Relaxed structures: P42/mnm MgH2(110) on P63/mmc WSe2(0001)

2 cells of MgH2(110) on 4 of WSe2(0001), with [001] along [1-100]; the film is strained by +4.4% and −4.4% in the plane and +0.5% along its normal. The learned potential PET-MAD placed the film on the substrate, for up to three pairs of terminations. DFT then relaxed up to 6 Å on each side of the interface, with the rest of the substrate held and the rest of the film rigid, and the same atoms of each slab alone.

The interface (48 H, 24 Mg, 32 Se and 16 W atoms), relaxed in r2SCAN+rVV10:
120
Lattice="0 5.7146 0 -6.5986 0 0 0 0 57.6" pbc="T T F"
Se -4.942 0.946 6.922
Se -1.643 0.946 6.922
Se -6.592 3.803 6.922
Se -3.293 3.803 6.922
W -6.595 1.898 8.586
W -3.296 1.898 8.586
W -4.945 4.755 8.586
W -1.646 4.755 8.586
Se -4.945 0.945 10.246
Se -1.646 0.945 10.246
Se -6.595 3.803 10.246
Se -3.296 3.803 10.246
Se -3.299 1.905 13.562
Se 0 1.905 13.562
Se -4.949 4.762 13.562
Se -1.65 4.762 13.562
W -4.949 0.952 15.228
W -1.65 0.952 15.228
W -3.299 3.81 15.228
W 0 3.81 15.228
Se -3.299 1.905 16.895
Se 0 1.905 16.895
Se -4.949 4.762 16.895
Se -1.65 4.762 16.895
Se -4.949 0.952 20.104
Se -1.65 0.952 20.104
Se -3.299 3.81 20.104
Se 0 3.81 20.104
W -3.299 1.905 21.77
W 0 1.905 21.77
W -4.949 4.762 21.77
W -1.65 4.762 21.77
Se -4.949 0.952 23.436
Se -1.65 0.952 23.436
Se -3.299 3.81 23.436
Se 0 3.81 23.436
Se -4.949 2.832 26.642
Se -1.652 2.83 26.646
Se -6.592 5.687 26.646
Se -3.294 5.689 26.642
W -3.303 1.877 28.308
W -0.001 1.877 28.303
W -4.941 4.735 28.308
W -1.644 4.735 28.303
Se -4.958 2.829 29.959
Se -1.65 2.829 29.98
Se -6.594 5.687 29.98
Se -3.286 5.686 29.96
H -4.176 1.294 32.272
H -4.103 4.152 32.273
H -6.203 2.714 33.328
H -2.077 5.571 33.331
Mg -4.13 2.719 33.406
H -2.092 2.696 33.435
H -6.188 5.553 33.433
Mg -4.15 5.576 33.407
Mg -0.829 1.275 33.578
Mg -0.853 4.133 33.577
H -4.141 1.282 34.762
H -4.14 4.139 34.762
H -0.837 1.27 35.456
H -0.843 4.128 35.456
Mg -4.139 1.27 36.673
H -5.448 2.699 36.705
H -2.832 2.699 36.705
Mg -0.843 2.698 36.731
Mg -4.139 4.128 36.673
H -5.446 5.556 36.706
H -2.83 5.557 36.704
Mg -0.836 5.556 36.731
H -0.84 1.27 37.957
H -0.84 4.127 37.957
H -4.139 1.271 38.639
H -4.139 4.128 38.639
Mg -0.841 1.27 39.887
H -6.143 2.693 39.88
Mg -4.14 2.701 39.887
H -2.136 2.705 39.893
Mg -0.841 4.127 39.887
H -6.143 5.55 39.88
Mg -4.14 5.559 39.887
H -2.136 5.562 39.893
H -4.139 1.27 41.133
H -4.139 4.127 41.133
H -0.839 1.271 41.815
H -0.839 4.128 41.815
Mg -4.141 1.27 43.062
H -5.435 2.705 43.068
H -2.844 2.693 43.055
Mg -0.841 2.701 43.063
Mg -4.141 4.127 43.062
H -5.435 5.562 43.068
H -2.844 5.55 43.055
Mg -0.841 5.559 43.063
H -0.84 1.27 44.308
H -0.84 4.127 44.308
H -4.139 1.271 44.99
H -4.139 4.128 44.99
H -6.136 2.696 46.226
Mg -4.143 2.7 46.198
H -2.152 2.697 46.228
H -6.136 5.553 46.226
Mg -4.143 5.557 46.198
H -2.152 5.554 46.228
Mg -0.844 1.268 46.3
Mg -0.844 4.125 46.3
H -4.143 1.268 47.45
H -4.143 4.126 47.45
H -0.837 1.264 48.229
H -0.837 4.121 48.229
Mg -4.144 1.27 49.303
Mg -4.144 4.128 49.303
H -5.378 2.7 49.536
H -2.912 2.698 49.536
H -5.378 5.557 49.536
H -2.912 5.555 49.536
Mg -0.844 2.697 49.636
Mg -0.844 5.555 49.636
H -0.842 1.27 50.765
H -0.842 4.127 50.765

The strained slab of P42/mnm MgH2(110) alone (48 H and 24 Mg atoms), relaxed in r2SCAN+rVV10:
72
Lattice="0 5.7146 0 -6.5986 0 0 0 0 32" pbc="T T F"
H -4.139 1.258 6.707
H -4.138 4.116 6.707
Mg -4.14 2.687 7.843
Mg -4.138 5.544 7.844
H -6.203 2.687 7.917
H -2.075 2.687 7.92
H -6.203 5.545 7.916
H -2.076 5.545 7.922
Mg -0.84 1.259 8.161
Mg -0.84 4.116 8.161
H -4.135 1.259 9.242
H -4.135 4.116 9.242
H -0.837 1.26 10.015
H -0.837 4.117 10.015
Mg -4.136 1.26 11.174
H -5.444 2.689 11.233
H -2.827 2.688 11.23
Mg -4.136 4.117 11.174
H -5.444 5.546 11.233
H -2.827 5.546 11.23
Mg -0.836 2.689 11.279
Mg -0.836 5.546 11.279
H -0.834 1.26 12.484
H -0.834 4.118 12.484
H -4.133 1.261 13.166
H -4.133 4.119 13.166
Mg -0.836 1.26 14.414
H -6.137 2.683 14.406
Mg -4.134 2.692 14.414
H -2.131 2.695 14.42
Mg -0.836 4.118 14.414
H -6.137 5.541 14.406
Mg -4.134 5.549 14.414
H -2.131 5.553 14.42
H -4.134 1.26 15.66
H -4.134 4.118 15.66
H -0.834 1.261 16.342
H -0.834 4.119 16.342
Mg -4.135 1.26 17.589
H -5.43 2.695 17.595
H -2.838 2.683 17.582
Mg -0.835 2.692 17.59
Mg -4.135 4.118 17.589
H -2.838 5.541 17.582
Mg -0.835 5.549 17.59
H -5.43 5.553 17.595
H -0.834 1.26 18.835
H -0.834 4.118 18.835
H -4.133 1.261 19.517
H -4.133 4.119 19.517
Mg -4.137 2.69 20.725
Mg -4.137 5.548 20.725
Mg -0.839 1.258 20.827
H -6.131 2.686 20.753
H -2.146 2.687 20.755
Mg -0.839 4.116 20.827
H -6.131 5.544 20.753
H -2.146 5.545 20.755
H -4.138 1.259 21.977
H -4.138 4.116 21.977
H -0.831 1.254 22.756
H -0.831 4.112 22.756
Mg -4.138 1.261 23.83
Mg -4.138 4.118 23.83
H -5.373 2.69 24.063
H -2.906 2.688 24.063
H -5.373 5.547 24.063
H -2.906 5.546 24.063
Mg -0.838 2.688 24.163
Mg -0.838 5.545 24.163
H -0.837 1.26 25.292
H -0.837 4.117 25.292
